Relaxed crystal structures

P2S7 (P21/c), relaxed in r2SCAN+rVV10:
{"group": "P2_1/c", "cell": {"a": 6.506, "b": 10.755, "c": 12.64, "beta": 93.64}, "sites": [["P", "4e", 0.02, 0.1824, 0.1005], ["P", "4e", 0.3432, 0.7059, 0.8197], ["S", "4e", 0.0325, 0.6461, 0.8224], ["S", "4e", 0.0766, 0.2204, 0.9414], ["S", "4e", 0.1533, 0.6571, 0.1058], ["S", "4e", 0.2336, 0.0708, 0.1548], ["S", "4e", 0.2875, 0.6205, 0.3942], ["S", "4e", 0.404, 0.7404, 0.6605], ["S", "4e", 0.4476, 0.0969, 0.6187]]}

As2P2S7 (P21/c), relaxed in r2SCAN+rVV10:
{"group": "P2_1/c", "cell": {"a": 11.755, "b": 8.308, "c": 11.229, "beta": 96.54}, "sites": [["As", "4e", 0.1591, 0.1288, 0.3223], ["As", "4e", 0.3235, 0.5726, 0.8705], ["P", "4e", 0.1523, 0.671, 0.614], ["P", "4e", 0.3493, 0.1421, 0.1176], ["S", "4e", 0.0397, 0.5221, 0.6943], ["S", "4e", 0.0753, 0.6715, 0.0056], ["S", "4e", 0.2393, 0.2051, 0.6951], ["S", "4e", 0.2509, 0.5268, 0.5093], ["S", "4e", 0.2564, 0.7195, 0.2511], ["S", "4e", 0.4358, 0.2479, 0.504], ["S", "4e", 0.4528, 0.026, 0.2526]]}

CuPS3 (P42/mnm), relaxed in r2SCAN+rVV10:
{"group": "P4_2/mnm", "cell": {"a": 5.218, "c": 14.944}, "sites": [["Cu", "4d", 0, 0.5, 0.25], ["P", "4e", 0, 0, 0.095], ["S", "4f", 0.2136, 0.2136, 0], ["S", "8j", 0.2616, 0.2616, 0.3383]]}

AgAlP2S6 (C2), relaxed in r2SCAN+rVV10:
{"group": "C2", "cell": {"a": 6.016, "b": 10.429, "c": 6.762, "beta": 106.75}, "sites": [["Ag", "2a", 0, 0, 0], ["Al", "2a", 0, 0.666, 0], ["P", "4c", 0.0554, 0.3334, 0.1697], ["S", "4c", 0.2134, 0.506, 0.2516], ["S", "4c", 0.2265, 0.6803, 0.7514], ["S", "4c", 0.2549, 0.8131, 0.249]]}
